Relaxed structures from a DFT study of the fcc Cu(111) / 7 atomic planes of Ta-terminated rock-salt TaN(111) / 3 atomic planes of bcc Ta(110) / fcc Cu(111) junction

They can include metastable forms and reference structures, such as a clean host or a free molecule. Learned potentials proposed many of the starting structures, and made any amorphous part.

One of the parted halves (Cu95N39Ta94), relaxed in r2SCAN with the first 38 atoms held:
228
Lattice="11.0638 0 0 -5.1997 9.7055 0 0 0 49" pbc="T T F"
Cu 9.935 0.335 40.071
Cu 5.585 0.846 40.071
Cu 1.235 1.356 40.071
Cu 7.949 1.867 40.071
Cu 3.599 2.378 40.071
Cu -0.751 2.889 40.071
Cu 5.963 3.4 40.071
Cu 1.614 3.911 40.071
Cu 8.328 4.421 40.071
Cu 3.978 4.932 40.071
Cu -0.372 5.443 40.071
Cu 6.342 5.954 40.071
Cu 1.992 6.465 40.071
Cu -2.358 6.975 40.071
Cu 4.356 7.486 40.071
Cu 0.007 7.997 40.071
Cu -4.343 8.508 40.071
Cu 2.371 9.019 40.071
Cu -1.979 9.53 40.071
Cu 8.455 0.474 42.119
Cu 4.105 0.985 42.119
Cu -0.245 1.496 42.119
Cu 6.469 2.007 42.119
Cu 2.119 2.518 42.119
Cu 8.833 3.028 42.119
Cu 4.484 3.539 42.119
Cu 0.134 4.05 42.119
Cu 6.848 4.561 42.119
Cu 2.498 5.072 42.119
Cu -1.852 5.583 42.119
Cu 4.862 6.093 42.119
Cu 0.512 6.604 42.119
Cu 7.226 7.115 42.119
Cu 2.876 7.626 42.119
Cu -1.473 8.137 42.119
Cu 5.241 8.647 42.119
Cu 0.891 9.158 42.119
Cu -3.459 9.669 42.119
Ta 1.209 1.912 16.807
Ta 7.202 3.406 16.787
Ta 5.118 5.681 16.817
Ta 0.075 7.157 16.789
Ta -2.019 9.399 16.784
Ta 6.286 0.474 16.937
Ta 9.277 1.185 16.851
Ta 2.156 4.93 16.882
Ta 3.159 7.974 16.944
Ta 6.131 8.689 16.916
Ta 4.22 2.709 16.95
Ta -0.8 4.201 16.958
Ta -2.846 6.453 16.959
N 4.505 0.853 17.985
N 6.446 6.813 17.986
N 1.306 8.37 18.001
N -0.492 2.432 18.053
N 2.461 3.11 18.051
N 8.444 4.614 18.052
N 3.523 6.254 18.113
N 1.65 0.334 18.203
N 7.761 1.894 18.188
N 5.76 4.121 18.152
N 0.668 5.666 18.179
N -1.421 7.853 18.156
N 4.589 9.343 18.209
Ta 3.87 4.433 19.148
Ta 5.896 2.228 19.207
Ta 0.837 3.779 19.249
Ta -1.194 5.967 19.221
Ta -3.275 8.165 19.226
Ta 2.74 9.681 19.235
Ta 4.946 7.508 19.375
Ta -0.024 0.974 19.521
Ta 3.093 1.551 19.457
Ta 9.042 3.126 19.488
Ta 6.996 5.355 19.482
Ta 1.959 6.941 19.474
Ta -0.105 9.086 19.453
N 9.174 1.207 20.517
N 7.168 3.44 20.539
N 2.228 5.019 20.499
N 5.108 5.661 20.488
N 0.085 7.211 20.546
N -1.967 9.389 20.52
N 6.474 0.711 20.738
N 1.425 2.21 20.71
N 4.375 2.93 20.705
N -0.598 4.495 20.742
N -2.634 6.693 20.727
N 6.262 8.837 20.677
N 3.381 8.207 20.765
Ta 4.611 1.049 21.821
Ta -0.427 2.558 21.824
Ta -2.461 4.792 21.826
Ta 6.533 6.946 21.814
Ta 1.512 8.503 21.846
Ta 3.546 6.3 21.885
Ta 1.85 0.436 22.03
Ta 7.834 1.979 22.018
Ta 2.694 3.519 22.027
Ta 5.734 4.236 21.979
Ta 0.728 5.722 22.004
Ta -1.361 7.957 22.029
Ta 4.658 9.538 22.04
N -3.252 8.275 23.047
N 8.069 0.101 23.149
N 6.041 2.346 23.127
N 0.833 3.87 23.087
N -1.133 6.121 23.09
N 4.962 7.632 23.124
N 3.119 1.789 23.238
N 0.028 9.251 23.246
N 0.166 1.064 23.252
N 9.17 3.264 23.26
N 4.103 4.655 23.288
N 7.112 5.444 23.26
N 2.079 7.001 23.312
Ta 3.473 0.014 24.428
Ta 2.397 5.16 24.403
Ta 0.36 7.485 24.444
Ta 6.538 0.667 24.523
Ta 9.489 1.504 24.5
Ta 1.428 2.351 24.475
Ta 4.514 2.889 24.537
Ta 7.454 3.702 24.503
Ta -0.676 4.572 24.502
Ta 5.41 5.905 24.49
Ta -2.698 6.797 24.491
Ta 3.406 8.149 24.535
Ta -4.731 8.988 24.485
Ta 4.621 0.545 26.898
Ta 0.714 1.247 26.945
Ta 7.085 1.945 26.912
Ta 3.059 2.863 26.915
Ta -1.477 3.097 26.909
Ta 5.492 4.252 26.914
Ta 0.828 4.623 26.894
Ta 7.971 5.421 26.883
Ta 3.254 6.133 26.873
Ta -0.743 6.924 26.923
Ta 5.719 7.374 26.88
Ta 1.651 8.437 26.907
Ta -2.966 8.666 26.917
Ta 4.095 9.693 26.911
Ta 2.663 0.919 29.309
Ta 5.05 2.34 29.289
Ta 1.941 3.694 29.318
Ta 7.505 3.675 29.252
Ta -1.127 5.04 29.265
Ta 4.35 5.109 29.299
Ta 6.809 6.437 29.303
Ta 1.257 6.494 29.254
Ta -1.843 7.837 29.335
Ta 3.669 7.873 29.26
Ta 6.11 9.203 29.282
Ta 0.534 9.264 29.345
Ta 8.166 0.901 29.357
Ta -0.456 2.249 29.361
Ta 0.436 4.395 31.543
Ta 2.876 5.787 31.53
Ta 5.329 7.144 31.549
Ta 9.64 0.154 31.649
Ta 4.274 0.251 31.614
Ta 0.999 1.605 31.626
Ta 6.666 1.634 31.621
Ta 3.437 3.044 31.569
Ta 9.073 2.998 31.582
Ta 5.895 4.401 31.557
Ta -2.74 5.742 31.576
Ta -0.351 7.121 31.584
Ta -3.317 8.529 31.572
Ta 2.032 8.488 31.61
Cu 4.171 4.989 33.739
Cu -0.543 2.946 33.827
Cu 1.831 3.952 33.76
Cu -0.427 5.496 33.832
Cu 6.487 6.058 33.776
Cu 1.862 6.562 33.81
Cu -2.274 7.149 33.842
Cu 4.206 7.594 33.829
Cu 8.101 1.93 33.913
Cu 6.079 3.356 33.93
Cu 8.376 4.41 33.883
Cu 0.079 8.223 33.929
Cu -4.466 8.589 33.888
Cu 5.647 0.898 33.973
Cu 3.75 2.357 34.01
Cu 2.489 9.26 34.031
Cu -2.026 9.58 33.959
Cu 10.099 0.538 34.126
Cu 1.406 1.445 34.123
Cu 0.252 4.165 35.903
Cu 6.926 4.656 35.937
Cu 2.601 5.188 35.859
Cu -1.795 5.672 35.934
Cu 4.944 6.19 35.869
Cu 0.553 6.69 35.938
Cu -3.772 7.194 35.925
Cu 4.166 1.03 36.039
Cu 6.566 2.079 36.012
Cu 2.244 2.667 36.032
Cu 8.952 3.123 35.966
Cu 4.584 3.656 35.962
Cu 2.906 7.699 35.963
Cu -1.409 8.213 35.99
Cu 5.264 8.694 36.007
Cu 0.968 9.247 36.041
Cu -3.427 9.698 36.044
Cu 8.554 0.591 36.079
Cu -0.119 1.644 36.09
Cu 2.694 1.215 38.046
Cu 5.069 2.248 38.031
Cu 7.447 3.272 38.021
Cu 3.108 3.801 38.03
Cu -1.242 4.293 38.007
Cu 5.464 4.804 38.009
Cu 1.123 5.309 37.993
Cu 7.822 5.81 38.011
Cu 3.479 6.319 37.993
Cu -0.882 6.822 38.023
Cu 5.832 7.327 38.014
Cu 1.474 7.838 38.037
Cu -2.875 8.344 38.041
Cu 0.325 0.18 38.057
Cu 7.052 0.707 38.063
Cu 9.427 1.749 38.065
Cu 0.743 2.787 38.056
Cu 3.83 8.858 38.05
Cu -0.515 9.375 38.056

One of the parted halves (Cu94N39Ta52), relaxed in r2SCAN with the first 38 atoms held:
185
Lattice="11.0638 0 0 -5.1997 9.7055 0 0 0 49" pbc="T T F"
Cu 9.764 0.324 6.5
Cu 5.414 0.835 6.5
Cu 1.064 1.346 6.5
Cu 7.778 1.856 6.5
Cu 3.428 2.367 6.5
Cu -0.921 2.878 6.5
Cu 5.793 3.389 6.5
Cu 1.443 3.9 6.5
Cu 8.157 4.41 6.5
Cu 3.807 4.921 6.5
Cu -0.543 5.432 6.5
Cu 6.171 5.943 6.5
Cu 1.821 6.454 6.5
Cu -2.528 6.964 6.5
Cu 4.186 7.475 6.5
Cu -0.164 7.986 6.5
Cu -4.514 8.497 6.5
Cu 2.2 9.008 6.5
Cu -2.15 9.519 6.5
Cu 8.284 0.463 8.548
Cu 3.934 0.974 8.548
Cu -0.416 1.485 8.548
Cu 6.298 1.996 8.548
Cu 1.948 2.507 8.548
Cu 8.662 3.018 8.548
Cu 4.313 3.528 8.548
Cu -0.037 4.039 8.548
Cu 6.677 4.55 8.548
Cu 2.327 5.061 8.548
Cu -2.023 5.572 8.548
Cu 4.691 6.082 8.548
Cu 0.341 6.593 8.548
Cu 7.055 7.104 8.548
Cu 2.706 7.615 8.548
Cu -1.644 8.126 8.548
Cu 5.07 8.636 8.548
Cu 0.72 9.147 8.548
Cu -3.63 9.658 8.548
Cu 0.11 0.118 10.629
Cu 6.811 0.611 10.586
Cu 2.48 1.097 10.616
Cu 9.161 1.609 10.569
Cu 4.843 2.141 10.57
Cu 0.488 2.629 10.572
Cu 7.198 3.151 10.579
Cu 2.84 3.67 10.55
Cu -1.51 4.168 10.559
Cu 5.209 4.697 10.585
Cu 0.848 5.211 10.553
Cu 7.547 5.707 10.605
Cu 3.224 6.219 10.565
Cu -1.151 6.743 10.612
Cu 5.591 7.264 10.615
Cu 1.223 7.747 10.585
Cu -3.116 8.276 10.637
Cu 3.587 8.772 10.562
Cu -0.737 9.272 10.623
Cu 9.605 0.18 12.609
Cu 5.337 0.816 12.647
Cu 3.406 2.361 12.578
Cu -0.993 2.698 12.567
Cu 5.78 3.343 12.618
Cu 1.361 3.838 12.561
Cu 8.142 4.285 12.606
Cu 3.714 4.82 12.611
Cu -0.598 5.294 12.581
Cu 1.774 6.345 12.61
Cu 4.036 7.383 12.609
Cu 2.056 8.94 12.604
Cu 1.102 1.321 12.74
Cu 7.696 1.764 12.664
Cu 6.014 5.87 12.698
Cu -2.67 6.808 12.676
Cu -0.207 7.805 12.734
Cu 6.443 8.468 12.698
Cu -2.129 9.404 12.717
Cu -0.462 0.927 14.644
Cu 0.104 3.224 14.646
Cu 8.025 0.309 14.745
Cu 3.625 1.344 14.737
Cu 8.748 2.787 14.734
Cu 2.474 3.487 14.681
Cu 4.766 4.033 14.731
Cu 7.016 4.72 14.687
Cu -1.722 5.282 14.704
Cu 0.784 5.517 14.698
Cu 3.475 6.072 14.724
Cu 6.834 7.101 14.747
Cu -1.736 7.727 14.728
Cu 1.821 7.741 14.709
Cu 4.693 8.311 14.747
Cu -3.536 9.507 14.722
Cu 6.206 2.051 14.759
Cu 0.083 9.324 14.757
Ta 1.323 1.843 16.64
Ta 5.245 5.737 16.733
Ta 0.134 7.15 16.717
Ta 7.252 3.393 16.846
Ta 2.264 4.949 16.836
Ta -1.878 9.365 16.813
Ta 6.39 0.417 16.935
Ta 9.375 1.163 16.868
Ta 4.296 2.684 16.925
Ta -0.715 4.241 16.909
Ta -2.797 6.459 16.892
Ta 3.226 7.938 16.919
Ta 6.226 8.69 16.884
N 4.61 0.847 18.003
N -0.356 2.454 17.966
N 2.501 3.094 17.962
N 8.527 4.637 18.008
N 6.496 6.851 18.042
N 1.401 8.299 18.026
N 5.744 4.093 18.139
N 3.602 6.196 18.11
N 1.715 0.307 18.162
N 7.809 1.835 18.187
N 0.699 5.553 18.166
N -1.373 7.758 18.169
N 4.646 9.271 18.222
Ta 3.928 4.376 19.185
Ta -3.192 8.146 19.244
Ta 5.966 2.194 19.267
Ta 0.946 3.687 19.305
Ta -1.113 5.914 19.253
Ta 2.805 9.672 19.263
Ta 3.138 1.573 19.418
Ta 9.138 3.123 19.443
Ta 0.073 0.988 19.456
Ta 7.075 5.338 19.482
Ta 2.051 6.891 19.506
Ta 4.955 7.449 19.452
Ta -0.02 9.06 19.478
N 9.277 1.214 20.534
N 7.277 3.415 20.538
N 5.188 5.532 20.504
N -1.892 9.388 20.525
N 2.296 4.979 20.585
N 0.159 7.163 20.57
N 6.559 0.704 20.742
N 4.431 2.886 20.743
N -2.569 6.667 20.716
N -4.723 8.869 20.665
N 1.522 2.133 20.781
N -0.512 4.458 20.767
N 3.425 8.254 20.776
Ta 4.702 0.992 21.826
Ta -0.345 2.537 21.829
Ta -2.39 4.779 21.827
Ta 3.633 6.356 21.828
Ta 6.579 6.942 21.764
Ta 1.587 8.525 21.861
Ta 5.821 4.132 22.035
Ta 1.921 0.367 22.082
Ta 7.881 1.938 22.062
Ta 2.772 3.457 22.103
Ta 0.773 5.684 22.078
Ta -1.297 7.921 22.073
Ta 4.732 9.478 22.053
N -3.229 8.117 22.983
N 8.07 0.049 23.136
N 6.025 2.255 23.109
N 0.896 3.781 23.113
N -1.09 6.013 23.116
N 5.013 7.608 23.125
N 4.183 4.74 23.232
N 7.161 5.48 23.23
N 0.267 1.039 23.272
N 3.219 1.731 23.258
N 9.28 3.282 23.264
N 2.178 7.044 23.297
N 0.144 9.253 23.29
Ta 9.532 1.44 24.335
Ta 2.462 5.2 24.344
Ta 0.362 7.405 24.33
Ta 3.621 0.032 24.417
Ta 1.531 2.254 24.449
Ta 7.491 3.707 24.355
Ta -4.622 8.911 24.376
Ta 6.616 0.77 24.524
Ta 4.552 2.985 24.451
Ta -0.53 4.504 24.504
Ta 5.483 5.964 24.457
Ta -2.598 6.73 24.456
Ta 3.494 8.212 24.5

One of the parted halves (Cu95Ta42), relaxed in r2SCAN with the first 38 atoms held:
137
Lattice="11.0638 0 0 -5.1997 9.7055 0 0 0 49" pbc="T T F"
Cu 9.935 0.335 40.071
Cu 5.585 0.846 40.071
Cu 1.235 1.356 40.071
Cu 7.949 1.867 40.071
Cu 3.599 2.378 40.071
Cu -0.751 2.889 40.071
Cu 5.963 3.4 40.071
Cu 1.614 3.911 40.071
Cu 8.328 4.421 40.071
Cu 3.978 4.932 40.071
Cu -0.372 5.443 40.071
Cu 6.342 5.954 40.071
Cu 1.992 6.465 40.071
Cu -2.358 6.975 40.071
Cu 4.356 7.486 40.071
Cu 0.007 7.997 40.071
Cu -4.343 8.508 40.071
Cu 2.371 9.019 40.071
Cu -1.979 9.53 40.071
Cu 8.455 0.474 42.119
Cu 4.105 0.985 42.119
Cu -0.245 1.496 42.119
Cu 6.469 2.007 42.119
Cu 2.119 2.518 42.119
Cu 8.833 3.028 42.119
Cu 4.484 3.539 42.119
Cu 0.134 4.05 42.119
Cu 6.848 4.561 42.119
Cu 2.498 5.072 42.119
Cu -1.852 5.583 42.119
Cu 4.862 6.093 42.119
Cu 0.512 6.604 42.119
Cu 7.226 7.115 42.119
Cu 2.876 7.626 42.119
Cu -1.473 8.137 42.119
Cu 5.241 8.647 42.119
Cu 0.891 9.158 42.119
Cu -3.459 9.669 42.119
Ta 1.184 1.333 27.029
Ta 6.721 1.341 27.021
Ta 3.604 2.718 27.026
Ta 9.138 2.713 27.02
Ta 0.491 4.098 27.01
Ta 6.027 4.102 27.01
Ta -2.617 5.49 26.997
Ta 2.909 5.493 26.995
Ta -0.206 6.884 26.996
Ta 5.333 6.884 26.99
Ta -3.309 8.277 27.001
Ta 2.206 8.275 27.006
Ta -0.894 9.669 27.016
Ta 4.626 9.656 27.019
Ta -1.062 4.796 29.249
Ta 4.463 4.802 29.239
Ta 1.354 6.185 29.236
Ta 6.89 6.191 29.226
Ta -1.756 7.582 29.235
Ta 3.775 7.574 29.24
Ta 8.268 0.636 29.277
Ta 2.745 0.654 29.286
Ta -0.375 2.014 29.284
Ta 5.163 2.042 29.291
Ta 2.042 3.407 29.266
Ta 7.586 3.416 29.271
Ta 0.653 8.967 29.257
Ta 6.194 8.963 29.26
Ta 2.912 5.504 31.54
Ta 5.367 6.88 31.532
Ta -3.256 8.266 31.549
Ta 1.136 1.305 31.643
Ta 6.751 1.344 31.627
Ta 9.143 2.71 31.612
Ta 3.574 2.768 31.621
Ta 0.481 4.105 31.569
Ta 6.024 4.164 31.582
Ta -2.614 5.521 31.566
Ta -0.221 6.875 31.569
Ta 2.168 8.225 31.588
Ta 4.577 9.586 31.618
Ta -0.845 9.669 31.594
Cu 1.851 3.969 33.814
Cu 4.231 4.969 33.756
Cu -0.358 5.443 33.844
Cu 6.567 6.029 33.754
Cu 1.92 6.519 33.803
Cu -2.199 7.113 33.794
Cu 4.222 7.583 33.779
Cu -4.493 8.628 33.803
Cu -0.577 2.983 33.903
Cu 8.396 4.365 33.903
Cu 0.103 8.198 33.862
Cu -2.093 9.619 33.886
Cu 5.56 0.909 33.958
Cu 8.027 1.949 33.965
Cu 6.049 3.333 33.999
Cu 2.457 9.27 33.951
Cu 10.039 0.594 34.061
Cu 3.702 2.401 34.123
Cu 1.348 1.529 34.158
Cu 6.928 4.663 35.949
Cu 2.615 5.194 35.89
Cu -1.788 5.673 35.922
Cu 4.962 6.21 35.854
Cu 0.563 6.692 35.921
Cu -3.759 7.216 35.875
Cu 2.916 7.71 35.926
Cu -1.406 8.221 35.937
Cu 1.766 0.004 36.017
Cu 6.538 2.057 36.043
Cu 8.933 3.114 36.006
Cu 4.585 3.67 36.021
Cu 0.253 4.161 35.953
Cu 5.268 8.718 35.955
Cu 0.959 9.239 36.002
Cu 8.53 0.574 36.055
Cu 4.147 1.011 36.055
Cu -0.157 1.623 36.1
Cu 2.228 2.663 36.095
Cu 5.059 2.239 38.047
Cu 7.434 3.272 38.031
Cu -1.252 4.297 38.017
Cu 5.467 4.819 38.021
Cu 1.123 5.316 38.001
Cu 7.824 5.82 38.002
Cu 3.486 6.33 37.987
Cu -0.879 6.826 38.007
Cu 5.841 7.339 37.991
Cu 1.482 7.839 38.02
Cu -2.869 8.345 38.019
Cu 3.837 8.857 38.035
Cu -0.51 9.362 38.048
Cu 0.327 0.172 38.052
Cu 7.048 0.691 38.062
Cu 2.69 1.201 38.059
Cu 9.413 1.733 38.07
Cu 0.726 2.776 38.07
Cu 3.104 3.809 38.054

One of the parted halves (Cu94N39Ta94), relaxed in r2SCAN with the first 38 atoms held:
227
Lattice="11.0638 0 0 -5.1997 9.7055 0 0 0 49" pbc="T T F"
Cu 9.764 0.324 6.5
Cu 5.414 0.835 6.5
Cu 1.064 1.346 6.5
Cu 7.778 1.856 6.5
Cu 3.428 2.367 6.5
Cu -0.921 2.878 6.5
Cu 5.793 3.389 6.5
Cu 1.443 3.9 6.5
Cu 8.157 4.41 6.5
Cu 3.807 4.921 6.5
Cu -0.543 5.432 6.5
Cu 6.171 5.943 6.5
Cu 1.821 6.454 6.5
Cu -2.528 6.964 6.5
Cu 4.186 7.475 6.5
Cu -0.164 7.986 6.5
Cu -4.514 8.497 6.5
Cu 2.2 9.008 6.5
Cu -2.15 9.519 6.5
Cu 8.284 0.463 8.548
Cu 3.934 0.974 8.548
Cu -0.416 1.485 8.548
Cu 6.298 1.996 8.548
Cu 1.948 2.507 8.548
Cu 8.662 3.018 8.548
Cu 4.313 3.528 8.548
Cu -0.037 4.039 8.548
Cu 6.677 4.55 8.548
Cu 2.327 5.061 8.548
Cu -2.023 5.572 8.548
Cu 4.691 6.082 8.548
Cu 0.341 6.593 8.548
Cu 7.055 7.104 8.548
Cu 2.706 7.615 8.548
Cu -1.644 8.126 8.548
Cu 5.07 8.636 8.548
Cu 0.72 9.147 8.548
Cu -3.63 9.658 8.548
Cu 0.852 5.211 10.549
Cu 0.108 0.118 10.628
Cu 6.811 0.61 10.589
Cu 2.476 1.097 10.617
Cu 9.16 1.608 10.572
Cu 4.842 2.138 10.573
Cu 0.486 2.631 10.574
Cu 7.196 3.148 10.581
Cu 2.841 3.668 10.55
Cu -1.512 4.168 10.556
Cu 5.209 4.692 10.587
Cu 7.547 5.705 10.602
Cu 3.227 6.217 10.563
Cu -1.151 6.744 10.609
Cu 5.592 7.26 10.615
Cu 1.224 7.75 10.586
Cu -3.117 8.277 10.636
Cu 3.589 8.772 10.565
Cu -0.738 9.274 10.623
Cu 9.607 0.184 12.618
Cu 3.4 2.355 12.579
Cu -1.002 2.704 12.567
Cu 5.777 3.334 12.625
Cu 1.368 3.838 12.562
Cu 8.137 4.283 12.605
Cu 3.716 4.815 12.615
Cu -0.589 5.295 12.565
Cu 1.778 6.347 12.603
Cu 4.041 7.377 12.606
Cu 2.064 8.941 12.609
Cu 5.337 0.811 12.655
Cu 1.087 1.323 12.744
Cu 7.694 1.762 12.676
Cu 6.016 5.859 12.697
Cu -2.672 6.807 12.669
Cu -0.207 7.808 12.732
Cu 6.44 8.469 12.693
Cu -2.134 9.408 12.714
Cu 0.114 3.213 14.627
Cu -0.478 0.925 14.672
Cu 3.629 1.337 14.735
Cu 2.487 3.483 14.687
Cu 4.778 4.039 14.74
Cu 7.029 4.722 14.7
Cu -1.711 5.288 14.67
Cu 0.795 5.507 14.687
Cu 3.468 6.067 14.728
Cu 6.811 7.104 14.734
Cu -1.76 7.743 14.717
Cu 1.812 7.737 14.702
Cu 4.672 8.31 14.744
Cu -3.548 9.518 14.717
Cu 8.017 0.309 14.77
Cu 6.206 2.053 14.777
Cu 8.747 2.785 14.753
Cu 0.079 9.316 14.765
Ta 1.332 1.872 16.64
Ta 5.244 5.748 16.735
Ta 0.099 7.137 16.7
Ta 2.249 4.936 16.838
Ta -1.907 9.369 16.814
Ta 6.37 0.416 16.946
Ta 9.379 1.172 16.909
Ta 4.28 2.682 16.932
Ta 7.246 3.403 16.87
Ta -0.724 4.249 16.858
Ta -2.801 6.448 16.85
Ta 3.206 7.928 16.913
Ta 6.224 8.686 16.87
N 4.592 0.839 18.009
N -0.358 2.445 17.985
N 2.466 3.092 18.018
N 8.534 4.633 18.046
N 6.507 6.854 18.034
N 1.358 8.271 17.998
N 5.735 4.092 18.147
N 0.641 5.522 18.147
N 3.597 6.206 18.124
N 1.682 0.286 18.186
N 7.775 1.816 18.198
N -1.429 7.726 18.167
N 4.603 9.222 18.217
Ta 3.905 4.366 19.157
Ta 5.934 2.183 19.285
Ta 0.849 3.674 19.321
Ta -1.16 5.88 19.294
Ta -3.236 8.117 19.279
Ta 2.757 9.639 19.268
Ta 3.123 1.535 19.442
Ta 0.008 0.924 19.495
Ta 9.119 3.078 19.467
Ta 7.043 5.335 19.497
Ta 2.01 6.877 19.494
Ta 4.986 7.447 19.48
Ta -0.03 9.028 19.468
N 9.209 1.17 20.489
N 2.273 4.969 20.515
N 5.16 5.56 20.488
N -1.896 9.377 20.525
N 7.249 3.418 20.551
N 0.132 7.166 20.565
N 4.408 2.88 20.739
N 6.326 8.84 20.704
N 6.501 0.656 20.768
N 1.463 2.117 20.751
N -0.562 4.443 20.802
N -2.61 6.657 20.755
N 3.385 8.172 20.782
Ta -2.432 4.766 21.841
Ta 6.557 6.929 21.827
Ta 4.643 1.002 21.851
Ta -0.395 2.525 21.85
Ta 3.629 6.267 21.886
Ta 1.54 8.461 21.879
Ta 7.897 1.925 22.007
Ta 2.731 3.473 22.037
Ta 5.77 4.191 21.993
Ta 0.791 5.672 22.013
Ta -1.324 7.916 22.046
Ta 4.697 9.511 22.013
Ta 1.901 0.378 22.06
N 0.873 3.817 23.117
N -1.084 6.079 23.112
N -3.229 8.213 23.056
N 8.125 0.063 23.177
N 6.1 2.313 23.152
N 5.002 7.607 23.158
N 0.184 0.991 23.262
N 3.16 1.739 23.267
N 9.173 3.209 23.275
N 4.132 4.6 23.307
N 7.128 5.401 23.274
N 2.127 6.935 23.317
N 0.071 9.189 23.277
Ta 2.42 5.093 24.446
Ta -1.678 9.651 24.447
Ta 6.574 0.611 24.548
Ta 9.507 1.451 24.535
Ta 1.46 2.28 24.485
Ta 7.469 3.642 24.54
Ta -0.654 4.514 24.516
Ta 5.431 5.844 24.528
Ta -2.675 6.743 24.507
Ta 0.397 7.403 24.475
Ta -4.71 8.93 24.507
Ta 4.541 2.824 24.568
Ta 3.428 8.08 24.561
Ta 4.622 0.521 26.918
Ta 7.08 1.91 26.939
Ta 3.054 2.858 26.937
Ta -1.501 3.074 26.941
Ta 5.486 4.23 26.942
Ta 0.81 4.61 26.928
Ta 7.966 5.41 26.918
Ta 3.246 6.1 26.916
Ta -0.753 6.932 26.943
Ta 5.72 7.327 26.916
Ta 1.66 8.417 26.93
Ta -2.987 8.666 26.932
Ta 4.107 9.664 26.924
Ta 0.701 1.265 26.971
Ta 2.665 0.899 29.3
Ta 5.054 2.325 29.296
Ta 7.504 3.665 29.283
Ta -1.131 5.034 29.299
Ta 1.255 6.479 29.294
Ta 3.675 7.854 29.284
Ta 6.114 9.185 29.292
Ta 8.182 0.9 29.362
Ta -0.442 2.254 29.379
Ta 1.951 3.687 29.357
Ta 4.353 5.092 29.354
Ta 6.806 6.418 29.358
Ta -1.841 7.821 29.355
Ta 0.545 9.256 29.353
Ta 4.223 0.226 31.545
Ta 3.501 2.988 31.547
Ta 0.418 4.375 31.545
Ta 2.834 5.78 31.549
Ta -0.31 7.139 31.541
Ta -3.39 8.515 31.543
Ta 2.106 8.539 31.545
Ta 9.732 0.185 31.567
Ta 1.085 1.574 31.555
Ta 6.636 1.62 31.566
Ta 9.059 2.98 31.564
Ta 5.921 4.362 31.559
Ta -2.719 5.725 31.557
Ta 5.253 7.15 31.565

One of the parted halves (Cu95), relaxed in r2SCAN with the first 38 atoms held:
95
Lattice="11.0638 0 0 -5.1997 9.7055 0 0 0 49" pbc="T T F"
Cu 9.935 0.335 40.071
Cu 5.585 0.846 40.071
Cu 1.235 1.356 40.071
Cu 7.949 1.867 40.071
Cu 3.599 2.378 40.071
Cu -0.751 2.889 40.071
Cu 5.963 3.4 40.071
Cu 1.614 3.911 40.071
Cu 8.328 4.421 40.071
Cu 3.978 4.932 40.071
Cu -0.372 5.443 40.071
Cu 6.342 5.954 40.071
Cu 1.992 6.465 40.071
Cu -2.358 6.975 40.071
Cu 4.356 7.486 40.071
Cu 0.007 7.997 40.071
Cu -4.343 8.508 40.071
Cu 2.371 9.019 40.071
Cu -1.979 9.53 40.071
Cu 8.455 0.474 42.119
Cu 4.105 0.985 42.119
Cu -0.245 1.496 42.119
Cu 6.469 2.007 42.119
Cu 2.119 2.518 42.119
Cu 8.833 3.028 42.119
Cu 4.484 3.539 42.119
Cu 0.134 4.05 42.119
Cu 6.848 4.561 42.119
Cu 2.498 5.072 42.119
Cu -1.852 5.583 42.119
Cu 4.862 6.093 42.119
Cu 0.512 6.604 42.119
Cu 7.226 7.115 42.119
Cu 2.876 7.626 42.119
Cu -1.473 8.137 42.119
Cu 5.241 8.647 42.119
Cu 0.891 9.158 42.119
Cu -3.459 9.669 42.119
Cu 10.013 0.424 33.97
Cu 5.663 0.935 33.97
Cu 1.314 1.446 33.971
Cu 8.027 1.957 33.971
Cu 3.678 2.468 33.97
Cu -0.672 2.978 33.97
Cu 6.042 3.489 33.971
Cu 1.692 4 33.97
Cu 8.406 4.511 33.97
Cu 4.057 5.022 33.971
Cu -0.294 5.532 33.971
Cu 6.421 6.043 33.971
Cu 2.071 6.554 33.97
Cu -2.279 7.065 33.97
Cu 4.435 7.576 33.97
Cu 0.085 8.086 33.971
Cu -4.265 8.597 33.971
Cu 2.449 9.108 33.97
Cu -1.901 9.619 33.97
Cu 1.821 0.054 35.992
Cu 8.535 0.565 35.991
Cu 4.186 1.076 35.992
Cu -0.165 1.586 35.991
Cu 6.55 2.098 35.992
Cu 2.2 2.608 35.991
Cu 8.914 3.119 35.991
Cu 4.564 3.63 35.992
Cu 0.214 4.14 35.991
Cu 6.928 4.651 35.991
Cu 2.578 5.162 35.991
Cu -1.771 5.673 35.992
Cu 4.943 6.184 35.992
Cu 0.593 6.694 35.992
Cu -3.757 7.205 35.992
Cu 2.957 7.716 35.991
Cu -1.393 8.227 35.991
Cu 5.321 8.738 35.991
Cu 0.971 9.249 35.992
Cu 0.346 0.195 38.032
Cu 7.06 0.705 38.032
Cu 2.71 1.216 38.032
Cu 9.424 1.727 38.032
Cu 5.074 2.238 38.032
Cu 0.725 2.749 38.032
Cu 7.439 3.259 38.032
Cu 3.089 3.77 38.032
Cu -1.261 4.281 38.032
Cu 5.453 4.792 38.032
Cu 1.103 5.303 38.032
Cu 7.817 5.813 38.032
Cu 3.467 6.324 38.032
Cu -0.882 6.835 38.032
Cu 5.832 7.346 38.032
Cu 1.482 7.857 38.032
Cu -2.868 8.368 38.032
Cu 3.846 8.878 38.032
Cu -0.504 9.389 38.032
